Relaxed structures from a DFT study of interstitial H in amorphous In-Zn oxide (In:Zn = 1:1)

They can include metastable forms and reference structures, such as a clean host or a free molecule. Learned potentials proposed many of the starting structures, and made any amorphous part.

A periodic cell (HIn36O90Zn36, charge -1), relaxed in r2SCAN:
163
Lattice="12.7836 0 0 0 12.7836 0 0 0 12.7836" pbc="T T T"
O 5.25 7.041 0.009
O 2.185 3.714 0.262
O 8.223 5.283 0.251
Zn 8.673 0.838 0.444
In 10.4 5.583 0.446
Zn 1.012 2.218 0.525
Zn 5.935 2.461 0.503
In 7.451 7.187 0.478
Zn 5.219 9.048 0.527
In 4.377 12.334 0.477
O 10.725 0.972 0.623
O 12.294 6.395 0.75
Zn 1.635 10.35 0.762
O 9.659 7.697 0.877
O 7.862 2.664 1.011
O 2.679 6.538 1.12
In 11.798 8.443 1.143
O 10.837 10.463 1.168
Zn 10.74 2.798 1.385
O 5.314 4.027 1.54
In 1.087 5.105 1.45
O 6.966 8.945 1.533
In 7.701 10.901 1.49
In 11.989 12.314 1.538
O 12.576 3.382 1.677
O 2.93 11.382 1.8
O 0.848 0.852 1.995
O 4.023 1.212 2.047
O 4.087 8.675 2.011
O 8.257 0.057 2.125
Zn 4.62 6.623 2.111
O 5.728 11.546 2.058
In 7.698 4.41 2.181
O 0.719 9.323 2.183
O 10.012 4.438 2.254
O 6.577 6.323 2.386
In 2.218 7.928 2.802
Zn 9.337 8.572 2.772
In 3.956 3.184 2.877
O 2.057 3.874 3.126
In 2.493 0.209 3.17
In 4.345 10.368 3.225
In 5.921 0.488 3.323
O 0.762 6.422 3.278
O 11.188 8.39 3.302
Zn 6.864 7.976 3.408
O 8.589 10.27 3.401
In 0.31 2.468 3.531
O 11.554 11.808 3.513
H 8.465 7.477 3.741
Zn 12.21 10.021 3.735
In 9.462 12.229 3.692
O 11.009 1.891 3.828
O 3.662 6.631 3.943
O 5.538 2.402 4.006
O 8.22 4.084 4.175
O 4.175 12.24 4.324
In 10.296 3.848 4.371
O 5.77 9.227 4.396
O 2.895 9.287 4.425
In 11.819 6.819 4.464
O 7.326 12.481 4.612
O 1.467 1.173 4.738
O 12.506 4.137 4.878
In 1.574 5.262 4.854
Zn 7.192 10.49 4.875
Zn 6.75 3.287 5.211
Zn 8.114 5.924 5.163
O 10.179 5.886 5.263
Zn 4.334 8.169 5.297
O 6.206 5.136 5.401
Zn 4.4 5.51 5.376
O 3.094 4.172 5.636
Zn 11.025 1.139 5.671
O 12.689 9.919 5.659
Zn 1.832 10.216 5.664
O 9.818 12.384 5.721
O 0.397 6.76 6.018
Zn 4.176 12.641 6.235
O 7.455 7.431 6.264
O 10.451 2.892 6.399
Zn 11.2 11.096 6.459
O 2.391 11.792 6.589
In 7.894 0.038 6.663
O 7.324 2.175 6.678
O 7.444 10.694 6.766
In 1.361 0.854 6.877
Zn 12.151 3.779 6.862
O 4.57 7.061 6.863
O 12.121 0.104 7.009
Zn 0.323 8.444 6.984
O 8.358 4.918 7.195
O 5.805 12.756 7.218
O 3.515 1.498 7.329
Zn 9.99 6.021 7.271
O 10.242 9.68 7.28
In 6.407 5.866 7.394
O 2.211 9.008 7.444
In 8.239 8.908 7.477
Zn 5.608 1.951 7.631
O 0.899 2.843 7.554
In 2.93 3.638 7.646
In 8.891 2.997 7.85
O 5.098 4.018 7.89
O 2.249 5.636 8.017
O 9.202 0.872 8.233
O 11.483 5.102 8.197
Zn 2.404 10.806 8.25
In 3.219 7.438 8.437
Zn 6.06 11.135 8.36
Zn 11.188 0.662 8.601
O 9.323 7.339 8.552
O 12.471 8.074 8.828
Zn 10.674 8.783 8.916
In 0.458 6.017 8.963
O 6.758 9.323 9.04
O 4.145 11.415 9.041
O 1.482 0.552 9.13
In 3.586 0.806 9.498
O 6.527 5.956 9.498
O 5.474 1.754 9.63
O 11.431 2.271 9.627
Zn 0.69 2.444 9.623
Zn 8.514 5.985 9.744
O 2.978 2.971 9.761
O 8.915 3.983 9.767
O 7.266 11.963 9.824
O 1.481 10.602 9.946
Zn 9.018 0.057 10.013
In 5.084 3.944 9.956
Zn 6.111 7.752 10.085
O 4.215 8.267 10.133
In 11.039 4.284 10.239
O 0.406 4.414 10.349
O 1.753 7.12 10.308
O 9.692 9.67 10.388
O 10.928 12.449 10.522
In 0.672 8.843 10.656
Zn 6.572 0.715 10.832
In 3.689 10.332 10.791
In 7.563 10.158 10.873
In 1.04 12.429 11.007
O 10.159 6.124 11.065
Zn 2.191 4.125 11.2
O 3.837 5.257 11.155
O 8.443 1.377 11.36
Zn 9.829 7.986 11.424
O 7.653 8.059 11.383
Zn 11.236 1.492 11.519
O 3.167 12.438 11.482
O 0.457 1.563 11.591
O 6.197 3.726 11.674
In 8.319 3.473 11.777
O 11.784 8.856 11.829
In 3.214 7.178 11.888
In 10.688 10.821 11.893
O 2.397 9.195 12.148
O 5.366 10.471 12.067
O 10.482 3.561 12.215
O 8.535 11.242 12.406
O 5.879 0.732 12.603
O 0.233 11.438 12.642
Zn 5.057 5.032 12.678

A periodic cell (HIn36O90Zn36, charge -1), relaxed in HSE06:
163
Lattice="12.7836 0 0 0 12.7836 0 0 0 12.7836" pbc="T T T"
O 5.244 7.05 0.004
O 8.229 5.301 0.235
O 2.172 3.723 0.273
In 10.403 5.585 0.43
Zn 8.702 0.885 0.464
Zn 1.011 2.219 0.536
Zn 5.958 2.481 0.494
In 7.454 7.198 0.465
Zn 5.21 9.043 0.537
In 4.371 12.317 0.482
O 10.749 0.989 0.623
O 12.287 6.387 0.762
O 9.671 7.698 0.848
Zn 1.639 10.341 0.766
O 7.872 2.698 1.008
O 2.677 6.539 1.119
In 11.82 8.434 1.139
O 10.876 10.454 1.156
Zn 10.766 2.822 1.379
O 5.29 4.036 1.518
In 1.09 5.109 1.456
O 6.97 8.951 1.514
In 7.671 10.917 1.474
In 11.987 12.318 1.533
O 12.592 3.393 1.696
O 2.924 11.384 1.815
O 0.835 0.85 2.009
O 4.084 8.67 2.03
O 8.316 0.025 2.098
O 3.988 1.196 2.066
Zn 4.625 6.617 2.114
O 5.721 11.562 2.091
In 7.739 4.438 2.169
O 10.018 4.459 2.249
O 0.733 9.298 2.181
O 6.594 6.324 2.36
Zn 9.352 8.588 2.744
In 3.946 3.172 2.823
In 2.23 7.915 2.808
O 2.07 3.866 3.138
In 2.47 0.204 3.175
In 4.328 10.366 3.228
O 0.773 6.413 3.272
O 11.195 8.378 3.288
In 5.847 0.479 3.372
Zn 6.862 7.999 3.374
O 8.57 10.268 3.38
In 0.316 2.472 3.54
O 11.541 11.795 3.493
H 8.464 7.491 3.722
Zn 12.218 10.012 3.725
In 9.456 12.193 3.681
O 11.024 1.923 3.829
O 3.675 6.628 3.945
O 5.511 2.407 3.987
O 8.225 4.09 4.16
O 4.138 12.227 4.34
In 10.299 3.854 4.369
In 11.824 6.813 4.441
O 5.763 9.235 4.384
O 2.889 9.285 4.426
O 7.31 12.493 4.593
O 1.448 1.159 4.741
In 1.562 5.254 4.845
O 12.512 4.135 4.881
Zn 7.176 10.501 4.867
Zn 6.745 3.283 5.184
Zn 8.117 5.91 5.181
O 10.196 5.881 5.247
Zn 4.34 8.163 5.285
O 6.199 5.125 5.424
Zn 4.392 5.507 5.395
Zn 11.01 1.145 5.658
O 3.061 4.206 5.678
O 12.691 9.915 5.652
Zn 1.835 10.21 5.678
O 9.802 12.394 5.696
O 0.397 6.767 5.98
O 7.459 7.426 6.266
Zn 4.152 12.637 6.26
O 10.446 2.9 6.4
Zn 11.2 11.102 6.448
In 7.882 0.043 6.639
O 2.369 11.792 6.609
O 7.309 2.176 6.672
O 7.456 10.7 6.755
In 1.348 0.852 6.882
Zn 12.154 3.778 6.864
O 4.569 7.063 6.868
O 12.108 0.116 7.006
Zn 0.339 8.425 6.978
O 8.364 4.917 7.19
O 5.805 12.751 7.211
O 3.501 1.497 7.344
Zn 10.008 6.005 7.264
O 10.231 9.698 7.282
In 6.411 5.868 7.393
In 8.247 8.909 7.451
O 2.214 9.002 7.456
Zn 5.602 1.942 7.647
O 0.9 2.831 7.56
In 2.917 3.642 7.663
In 8.877 2.999 7.83
O 5.081 4.01 7.919
O 2.244 5.644 8.061
O 9.183 0.88 8.223
O 11.505 5.104 8.206
Zn 2.403 10.801 8.266
In 3.223 7.435 8.434
Zn 6.071 11.146 8.375
O 9.338 7.342 8.523
Zn 11.167 0.667 8.597
O 12.494 8.065 8.832
Zn 10.69 8.767 8.888
In 0.461 6.016 9.004
O 6.793 9.33 9.03
O 1.479 0.539 9.139
O 4.142 11.406 9.056
In 3.57 0.795 9.498
O 6.548 5.987 9.47
O 5.448 1.728 9.647
O 11.435 2.263 9.639
Zn 0.691 2.436 9.629
Zn 8.527 5.991 9.722
O 2.963 2.965 9.769
O 8.927 3.976 9.752
O 7.266 11.953 9.852
Zn 8.999 0.094 10.018
In 5.051 3.906 9.967
O 1.484 10.6 9.966
Zn 6.112 7.767 10.07
O 4.207 8.271 10.122
In 11.037 4.271 10.234
O 1.746 7.115 10.343
O 0.393 4.412 10.362
O 9.743 9.64 10.394
O 10.896 12.44 10.535
In 0.687 8.841 10.659
In 7.656 10.134 10.824
In 3.68 10.335 10.803
Zn 6.551 0.695 10.866
In 1.066 12.431 11.025
O 10.173 6.116 11.051
Zn 2.187 4.13 11.21
O 3.839 5.254 11.151
O 8.418 1.39 11.377
O 7.646 8.068 11.38
Zn 11.258 1.466 11.516
Zn 9.862 7.974 11.454
O 3.167 12.453 11.48
O 0.471 1.554 11.598
O 6.211 3.735 11.648
In 8.325 3.486 11.763
O 11.819 8.859 11.84
In 3.214 7.174 11.891
In 10.699 10.812 11.898
O 2.401 9.187 12.147
O 5.272 10.513 12.137
O 10.473 3.578 12.213
O 8.543 11.175 12.403
O 5.849 0.744 12.631
Zn 5.083 5.047 12.654
O 0.247 11.455 12.65

A periodic cell (In36O90Zn36), relaxed in r2SCAN:
162
Lattice="12.7836 0 0 0 12.7836 0 0 0 12.7836" pbc="T T T"
Zn 5.09 5.057 0.003
O 8.228 5.321 0.251
O 5.317 7.001 0.275
O 2.264 3.674 0.357
In 10.386 5.563 0.438
Zn 8.741 0.917 0.482
In 7.56 7.276 0.513
Zn 5.241 9.061 0.528
In 4.32 12.385 0.517
O 10.767 0.993 0.64
Zn 1.044 2.199 0.569
Zn 6.012 2.478 0.609
O 12.283 6.291 0.756
O 9.735 7.75 0.765
Zn 1.632 10.36 0.784
O 7.934 2.704 1.05
O 2.459 6.629 1.043
In 12.008 8.315 1.151
O 10.86 10.372 1.217
Zn 10.756 2.814 1.415
In 7.527 11.024 1.359
In 1.099 5.079 1.506
O 6.999 9.029 1.512
In 11.968 12.334 1.608
O 12.593 3.369 1.701
O 5.449 4.11 1.681
O 2.885 11.421 1.844
O 0.831 0.848 2.045
O 4.114 8.708 2.019
O 3.983 1.268 2.1
O 5.668 11.638 2.136
O 8.356 12.782 2.079
In 7.781 4.47 2.22
Zn 9.622 9.174 2.249
O 0.789 9.299 2.223
O 10.03 4.456 2.284
Zn 5.092 6.88 2.355
O 7.054 6.55 2.621
In 2.315 7.855 2.803
In 3.942 3.267 2.868
In 2.466 0.234 3.23
O 2.041 3.906 3.197
O 11.166 8.397 3.233
In 4.291 10.387 3.245
In 5.79 0.547 3.419
O 0.784 6.435 3.36
O 8.477 10.209 3.399
O 11.509 11.739 3.54
In 0.302 2.461 3.566
Zn 7.267 8.271 3.675
Zn 12.28 9.977 3.736
In 9.408 12.169 3.724
O 11.001 1.883 3.833
O 3.893 6.682 3.894
O 5.416 2.44 4.122
O 8.209 4.032 4.22
In 10.302 3.837 4.394
O 5.73 9.354 4.43
O 4.122 12.25 4.388
In 11.783 6.899 4.474
O 2.908 9.227 4.463
O 7.321 12.597 4.61
O 1.438 1.174 4.795
O 12.496 4.062 4.941
Zn 7.04 10.667 4.904
In 1.481 5.229 4.961
Zn 6.731 3.258 5.236
O 10.204 5.847 5.247
Zn 8.098 5.852 5.204
Zn 4.423 8.205 5.347
Zn 4.399 5.548 5.363
O 6.201 5.133 5.517
O 7.876 7.758 5.481
Zn 11.008 1.137 5.67
O 3.093 4.242 5.695
O 12.729 9.9 5.658
Zn 1.872 10.198 5.684
O 9.803 12.387 5.732
O 0.312 6.734 6.079
Zn 4.148 12.639 6.303
O 10.419 2.886 6.43
Zn 11.239 11.109 6.433
O 2.377 11.777 6.636
In 7.914 0.083 6.702
O 7.294 2.209 6.76
O 7.471 10.75 6.76
In 1.341 0.842 6.924
Zn 12.127 3.732 6.916
O 4.712 7.093 6.938
O 12.102 0.113 7.019
Zn 0.353 8.44 7.003
O 8.334 4.985 7.187
Zn 10.047 6.005 7.237
In 8.295 8.903 7.212
O 10.287 9.677 7.217
O 5.809 12.743 7.236
O 3.501 1.49 7.398
In 6.305 5.607 7.54
O 2.244 8.977 7.482
O 0.902 2.846 7.599
Zn 5.602 1.891 7.734
In 2.917 3.624 7.686
In 8.886 3.027 7.883
O 5.069 3.928 8.04
O 2.295 5.646 8.026
O 11.492 5.096 8.222
O 9.205 0.893 8.275
Zn 2.422 10.777 8.283
O 9.257 7.36 8.398
Zn 6.089 11.113 8.372
In 3.281 7.437 8.492
Zn 11.191 0.669 8.624
O 12.476 8.05 8.842
Zn 10.666 8.739 8.835
O 6.855 9.289 8.92
In 0.493 6.012 8.964
O 4.161 11.394 9.079
O 1.444 0.555 9.16
O 6.562 5.973 9.547
In 3.541 0.769 9.556
O 5.439 1.676 9.735
O 11.444 2.281 9.652
Zn 0.707 2.458 9.676
O 2.937 2.966 9.84
O 8.911 4.017 9.768
Zn 8.541 6.069 9.754
O 7.289 11.941 9.848
Zn 6.156 7.795 10.022
O 1.464 10.626 9.959
Zn 9.031 0.089 10.062
In 4.978 3.812 10.116
In 11.049 4.291 10.248
O 4.272 8.28 10.219
O 1.822 7.129 10.289
O 0.422 4.441 10.389
O 9.845 9.621 10.381
In 0.712 8.834 10.626
O 10.956 12.457 10.556
In 7.765 10.093 10.73
In 3.692 10.361 10.849
Zn 6.566 0.635 10.93
O 10.175 6.14 11.019
In 0.983 12.428 11.03
Zn 2.165 4.156 11.303
O 3.849 5.262 11.269
O 8.425 1.389 11.397
O 7.654 8.062 11.355
Zn 11.26 1.511 11.543
Zn 9.996 7.991 11.475
O 3.114 12.47 11.512
O 0.474 1.581 11.63
In 8.308 3.498 11.775
O 6.185 3.712 11.767
O 11.894 8.846 11.888
In 10.767 10.808 11.927
In 3.225 7.198 11.952
O 10.473 3.571 12.222
O 2.387 9.226 12.156
O 5.272 10.584 12.208
O 8.6 11.165 12.355
O 5.895 0.741 12.711
O 0.172 11.451 12.692

A periodic cell (HIn36O90Zn36, charge +1), relaxed in r2SCAN:
163
Lattice="12.7836 0 0 0 12.7836 0 0 0 12.7836" pbc="T T T"
O 8.165 5.257 0.188
O 5.338 6.92 0.213
O 2.185 3.754 0.289
In 10.329 5.588 0.353
H 6.346 12.775 0.378
Zn 8.785 0.779 0.462
Zn 1.004 2.262 0.53
In 7.511 7.261 0.465
O 10.773 1.014 0.585
Zn 6.016 2.449 0.615
O 9.672 7.702 0.555
In 3.949 12.547 0.617
Zn 1.512 10.271 0.737
Zn 5.541 9.698 0.764
O 12.163 6.358 0.915
O 2.487 6.662 1.002
O 7.91 2.573 1.053
O 10.809 10.421 1.139
In 11.624 8.379 1.233
Zn 10.72 2.85 1.315
In 1.058 5.144 1.462
In 8.728 10.429 1.487
In 11.966 12.341 1.547
O 7.181 9.061 1.6
O 12.544 3.412 1.661
O 5.416 4.024 1.668
O 4.175 8.839 1.859
O 2.654 11.409 1.911
O 5.468 11.657 1.911
O 0.791 0.902 2.01
O 8.469 12.471 1.966
O 3.855 1.295 2.084
In 7.739 4.439 2.158
O 9.967 4.431 2.231
Zn 5.022 6.956 2.179
O 0.637 9.228 2.166
O 6.999 6.513 2.564
In 2.301 7.914 2.703
In 3.924 3.276 2.936
O 2.005 3.87 3.16
In 4.229 10.429 3.225
In 2.341 0.239 3.291
O 0.884 6.414 3.332
In 5.753 0.463 3.357
In 0.218 2.481 3.504
Zn 7.16 8.258 3.524
O 11.089 8.379 3.526
O 11.556 11.754 3.498
Zn 12.301 9.976 3.708
O 8.739 10.233 3.717
In 9.472 12.366 3.746
O 3.925 6.775 3.797
O 10.917 1.814 3.851
O 5.392 2.356 4.097
O 8.148 3.993 4.16
In 10.22 3.793 4.339
In 11.86 6.671 4.389
O 2.867 9.246 4.389
O 5.732 9.406 4.383
O 4.074 12.271 4.362
O 7.333 12.656 4.55
O 1.332 1.222 4.801
O 12.438 4.137 4.837
Zn 9.71 8.925 4.824
Zn 7.118 10.69 4.83
In 1.544 5.178 4.919
Zn 8.072 5.848 5.116
Zn 6.687 3.237 5.19
O 10.151 5.826 5.182
Zn 4.431 5.642 5.259
O 8.053 7.854 5.319
Zn 4.4 8.251 5.285
O 6.214 5.155 5.464
O 3.202 4.244 5.614
Zn 11.016 1.162 5.741
O 12.753 9.932 5.654
Zn 1.889 10.225 5.661
O 9.8 12.406 5.774
O 0.355 6.654 6.05
Zn 11.257 11.104 6.347
Zn 4.135 12.651 6.281
O 10.412 2.917 6.402
O 2.373 11.795 6.625
In 7.886 0.086 6.695
O 7.276 2.21 6.725
O 10.189 9.465 6.743
O 7.424 10.747 6.736
Zn 12.122 3.789 6.844
In 1.32 0.852 6.913
O 4.74 7.119 6.869
Zn 0.406 8.395 6.899
O 12.1 0.078 7.024
O 8.301 4.977 7.136
Zn 10.004 5.987 7.176
O 5.789 12.757 7.216
O 3.481 1.505 7.35
In 8.086 8.877 7.298
O 2.278 8.979 7.408
O 0.893 2.882 7.519
In 6.28 5.569 7.507
In 2.918 3.635 7.623
Zn 5.582 1.904 7.695
In 8.864 3.023 7.849
O 5.062 3.903 8.005
O 2.31 5.647 7.971
O 11.467 5.125 8.156
O 9.191 0.903 8.263
O 9.165 7.347 8.315
Zn 2.382 10.763 8.273
Zn 6.038 11.125 8.348
In 3.288 7.436 8.441
Zn 11.187 0.674 8.611
Zn 10.624 8.704 8.604
O 12.45 8.083 8.729
In 0.484 6.04 8.885
O 6.731 9.269 8.905
O 1.432 0.583 9.129
O 4.116 11.421 9.064
In 3.509 0.786 9.496
O 6.514 5.922 9.524
O 11.457 2.3 9.614
Zn 0.717 2.498 9.643
O 5.394 1.678 9.714
O 8.862 3.977 9.739
Zn 8.495 6.042 9.739
O 2.913 2.987 9.79
O 7.312 11.924 9.76
O 1.371 10.627 9.901
Zn 9.054 0.037 10.038
In 4.957 3.843 10.087
Zn 6.124 7.745 10.061
O 9.814 9.612 10.138
In 11.023 4.301 10.174
O 1.807 7.134 10.245
O 4.254 8.253 10.159
O 0.397 4.473 10.316
O 11.006 12.478 10.469
In 0.686 8.816 10.601
Zn 6.576 0.63 10.77
In 7.622 10.093 10.777
In 3.785 10.337 10.833
O 10.163 6.124 10.912
In 0.95 12.416 10.97
Zn 2.138 4.244 11.236
O 3.849 5.276 11.232
O 7.684 8.003 11.282
Zn 9.932 8.002 11.313
O 8.362 1.303 11.398
Zn 11.289 1.534 11.498
O 3.11 12.431 11.514
O 0.496 1.576 11.596
In 8.285 3.428 11.748
In 10.828 10.755 11.725
O 6.134 3.587 11.759
O 5.618 10.409 11.821
In 3.315 7.258 11.941
O 11.851 8.84 11.854
O 2.42 9.274 12.102
O 10.443 3.568 12.159
O 8.747 11.101 12.245
O 0.139 11.446 12.633
O 5.807 0.63 12.656
Zn 5.072 5.006 12.773

A periodic cell (HIn36O90Zn36, charge +1), relaxed in HSE06:
163
Lattice="12.7836 0 0 0 12.7836 0 0 0 12.7836" pbc="T T T"
O 8.162 5.265 0.184
O 5.339 6.946 0.205
O 2.178 3.757 0.308
In 10.33 5.595 0.339
H 6.325 12.78 0.414
Zn 8.793 0.81 0.485
Zn 0.997 2.261 0.545
In 7.52 7.267 0.461
O 9.681 7.691 0.549
O 10.78 1.027 0.588
Zn 6.051 2.474 0.585
In 3.94 12.541 0.633
Zn 1.508 10.271 0.735
Zn 5.543 9.675 0.767
O 12.159 6.358 0.9
O 2.479 6.673 0.992
O 7.929 2.601 1.05
O 10.809 10.406 1.127
In 11.63 8.374 1.214
Zn 10.744 2.872 1.314
In 1.054 5.155 1.456
In 8.739 10.423 1.461
In 11.947 12.346 1.545
O 5.417 4.035 1.627
O 7.199 9.065 1.583
O 12.561 3.426 1.68
O 4.168 8.845 1.868
O 2.645 11.411 1.922
O 5.446 11.673 1.932
O 0.767 0.896 2.026
O 8.498 12.449 1.959
O 3.802 1.282 2.078
In 7.77 4.459 2.151
O 9.977 4.455 2.226
Zn 5.028 6.961 2.178
O 0.638 9.21 2.155
O 7.003 6.524 2.548
In 2.304 7.907 2.699
In 3.921 3.264 2.838
O 2.031 3.864 3.171
In 4.215 10.428 3.225
In 2.321 0.238 3.29
O 0.887 6.404 3.312
In 5.716 0.452 3.384
In 0.232 2.49 3.515
Zn 7.184 8.274 3.516
O 11.093 8.369 3.528
O 11.521 11.738 3.477
Zn 12.301 9.967 3.697
O 8.715 10.199 3.712
O 10.948 1.868 3.848
O 3.924 6.768 3.796
In 9.438 12.293 3.75
O 5.397 2.371 4.021
O 8.161 4.015 4.15
In 10.232 3.813 4.334
In 11.876 6.676 4.379
O 2.862 9.247 4.383
O 5.723 9.404 4.368
O 4.048 12.268 4.367
O 7.307 12.638 4.544
O 1.321 1.206 4.802
O 12.458 4.139 4.846
Zn 9.714 8.91 4.83
Zn 7.099 10.676 4.849
In 1.544 5.176 4.895
Zn 8.076 5.844 5.147
Zn 6.687 3.231 5.151
O 10.177 5.829 5.177
Zn 4.429 5.632 5.264
O 8.055 7.855 5.333
Zn 4.399 8.24 5.266
O 6.21 5.139 5.484
O 12.759 9.934 5.645
Zn 11.002 1.176 5.713
O 3.169 4.286 5.669
Zn 1.895 10.216 5.678
O 9.785 12.426 5.754
O 0.379 6.668 6.008
Zn 11.268 11.121 6.343
Zn 4.113 12.649 6.294
O 10.41 2.93 6.402
O 2.356 11.796 6.645
In 7.875 0.092 6.68
O 7.258 2.213 6.711
O 10.195 9.486 6.743
O 7.442 10.754 6.744
Zn 12.131 3.792 6.849
In 1.308 0.85 6.917
O 4.726 7.11 6.867
Zn 0.416 8.381 6.899
O 12.086 0.099 7.018
O 8.303 4.986 7.148
Zn 10.029 5.977 7.172
O 5.784 12.75 7.21
In 8.109 8.888 7.303
O 3.475 1.51 7.36
O 2.279 8.978 7.424
O 0.895 2.866 7.531
In 6.263 5.548 7.513
In 2.898 3.643 7.645
Zn 5.572 1.898 7.704
In 8.854 3.023 7.824
O 5.046 3.9 8.039
O 2.3 5.65 8.039
O 11.493 5.128 8.17
O 9.168 0.91 8.251
O 9.195 7.358 8.29
Zn 2.362 10.762 8.296
In 3.288 7.434 8.435
Zn 6.051 11.133 8.36
Zn 11.165 0.678 8.612
Zn 10.645 8.711 8.6
O 12.467 8.07 8.735
In 0.486 6.041 8.944
O 6.759 9.28 8.903
O 1.439 0.565 9.14
O 4.104 11.408 9.08
In 3.499 0.766 9.48
O 6.55 5.961 9.489
O 11.466 2.292 9.63
O 5.366 1.651 9.727
Zn 0.719 2.484 9.656
O 8.883 3.955 9.72
Zn 8.518 6.024 9.685
O 2.897 2.973 9.801
O 7.3 11.925 9.785
O 1.315 10.634 9.902
Zn 9.031 0.06 10.041
In 4.915 3.795 10.103
Zn 6.136 7.76 10.054
O 4.249 8.242 10.147
O 9.827 9.603 10.139
In 11.026 4.286 10.174
O 0.388 4.468 10.344
O 1.795 7.141 10.29
O 10.97 12.473 10.468
In 0.69 8.822 10.607
Zn 6.559 0.624 10.801
In 7.635 10.095 10.778
In 3.813 10.325 10.842
O 10.162 6.112 10.897
In 0.983 12.406 10.994
O 3.858 5.268 11.229
Zn 2.138 4.244 11.255
O 7.681 8.029 11.299
Zn 9.921 7.992 11.309
O 8.342 1.317 11.411
Zn 11.306 1.499 11.496
O 3.123 12.408 11.532
O 0.51 1.554 11.609
In 8.303 3.439 11.734
O 6.16 3.596 11.72
In 10.83 10.749 11.714
O 5.626 10.394 11.826
In 3.307 7.255 11.935
O 11.862 8.851 11.852
O 2.437 9.288 12.091
O 10.439 3.589 12.161
O 8.762 11.085 12.233
O 0.13 11.458 12.642
O 5.797 0.636 12.691
Zn 5.131 5.037 12.732

A periodic cell (HIn36O90Zn36, charge +1), relaxed in r2SCAN:
163
Lattice="12.7836 0 0 0 12.7836 0 0 0 12.7836" pbc="T T T"
O 8.179 5.28 0.203
O 5.335 6.933 0.187
O 2.189 3.752 0.284
In 10.317 5.599 0.361
Zn 1.017 2.256 0.534
In 7.494 7.268 0.451
Zn 8.742 0.959 0.644
O 10.766 1.051 0.604
Zn 5.938 2.465 0.573
O 9.673 7.743 0.561
In 4.079 12.568 0.61
Zn 1.559 10.3 0.714
Zn 5.613 9.792 0.84
O 12.164 6.347 0.901
O 2.483 6.678 0.986
O 10.816 10.408 1.043
O 7.855 2.638 1.08
In 11.671 8.371 1.201
Zn 10.756 2.892 1.306
In 1.073 5.142 1.46
In 11.953 12.357 1.528
O 7.215 9.033 1.649
In 8.827 10.306 1.637
O 12.565 3.418 1.675
O 5.397 4.049 1.66
O 4.18 8.851 1.847
O 2.696 11.427 1.866
O 8.624 12.384 1.928
O 0.779 0.9 2.01
O 5.5 11.594 1.984
Zn 4.996 6.964 2.145
O 0.655 9.243 2.137
O 3.841 1.277 2.151
O 9.973 4.442 2.243
In 7.713 4.466 2.172
O 6.965 6.504 2.556
In 2.304 7.921 2.695
In 3.926 3.268 2.935
O 2.006 3.872 3.162
In 4.213 10.421 3.244
In 2.333 0.217 3.278
O 0.885 6.417 3.317
In 5.723 0.465 3.351
In 0.226 2.465 3.512
O 11.093 8.383 3.501
O 11.561 11.719 3.455
Zn 7.109 8.198 3.563
Zn 12.33 9.965 3.704
O 3.921 6.779 3.785
O 8.789 10.252 3.791
In 9.512 12.414 3.763
O 10.906 1.782 3.873
O 5.399 2.363 4.101
O 8.159 3.996 4.164
In 10.226 3.784 4.338
In 11.856 6.664 4.363
O 2.85 9.238 4.401
O 5.734 9.394 4.407
O 4.059 12.255 4.381
O 7.35 12.667 4.512
O 1.315 1.189 4.805
O 12.437 4.122 4.832
Zn 9.741 8.907 4.846
Zn 7.118 10.7 4.815
In 1.541 5.178 4.912
Zn 8.095 5.828 5.137
Zn 6.689 3.241 5.181
Zn 4.43 5.626 5.229
O 10.165 5.825 5.193
O 8.069 7.838 5.315
Zn 4.386 8.24 5.286
O 6.218 5.165 5.446
O 3.197 4.242 5.61
O 12.745 9.924 5.651
Zn 1.889 10.217 5.693
Zn 11.028 1.168 5.784
O 9.814 12.409 5.792
O 0.347 6.652 6.027
Zn 4.12 12.644 6.29
O 10.411 2.923 6.407
Zn 11.263 11.098 6.365
In 7.881 0.096 6.663
O 7.28 2.215 6.711
O 7.43 10.753 6.733
O 2.364 11.784 6.654
Zn 12.126 3.789 6.843
O 10.191 9.46 6.764
In 1.325 0.846 6.927
O 4.726 7.11 6.863
Zn 0.386 8.381 6.899
O 12.101 0.068 7.057
O 8.3 4.988 7.132
Zn 10.009 5.992 7.191
O 5.792 12.753 7.198
O 3.485 1.501 7.349
In 8.074 8.864 7.264
O 2.247 8.98 7.436
O 0.889 2.877 7.521
In 6.266 5.567 7.489
In 2.918 3.628 7.621
Zn 5.589 1.903 7.686
In 8.856 3.035 7.843
O 5.056 3.904 7.984
O 2.289 5.638 7.954
O 9.175 0.912 8.25
O 11.461 5.111 8.162
O 9.153 7.354 8.324
Zn 2.331 10.77 8.32
Zn 6.031 11.139 8.331
In 3.272 7.424 8.427
Zn 11.169 0.648 8.639
Zn 10.608 8.698 8.619
O 12.424 8.051 8.722
In 0.477 6.02 8.893
O 6.689 9.227 8.85
O 1.466 0.604 9.144
O 4.103 11.393 9.059
In 3.544 0.793 9.512
O 6.511 5.889 9.505
O 11.452 2.277 9.629
O 5.438 1.675 9.682
Zn 0.715 2.485 9.651
O 8.866 3.966 9.742
O 2.933 2.988 9.791
Zn 8.486 6.049 9.762
O 1.127 10.675 9.811
O 7.267 11.908 9.833
Zn 8.958 0.126 10.015
In 4.978 3.836 10.073
Zn 6.09 7.685 10.05
O 4.249 8.244 10.143
In 11.021 4.283 10.182
O 1.806 7.124 10.229
O 9.795 9.619 10.182
O 0.396 4.452 10.322
O 10.886 12.486 10.494
In 0.704 8.819 10.554
In 7.594 9.991 10.665
In 3.873 10.33 10.85
Zn 6.473 0.586 10.92
O 10.171 6.116 10.914
In 1.013 12.421 10.987
Zn 2.154 4.234 11.229
O 3.846 5.284 11.213
O 7.696 7.932 11.234
Zn 9.965 7.985 11.325
O 8.341 1.26 11.496
Zn 11.27 1.51 11.51
O 3.124 12.354 11.504
O 0.483 1.56 11.609
O 6.168 3.678 11.733
In 10.923 10.748 11.676
In 8.272 3.426 11.751
O 11.873 8.813 11.822
O 5.692 10.318 11.821
In 3.311 7.264 11.925
O 2.41 9.299 12.033
O 10.425 3.575 12.165
O 8.629 10.948 12.292
H 8.164 11.793 12.368
O 5.65 0.789 12.616
O 0.135 11.452 12.623
Zn 5.063 5.018 12.759
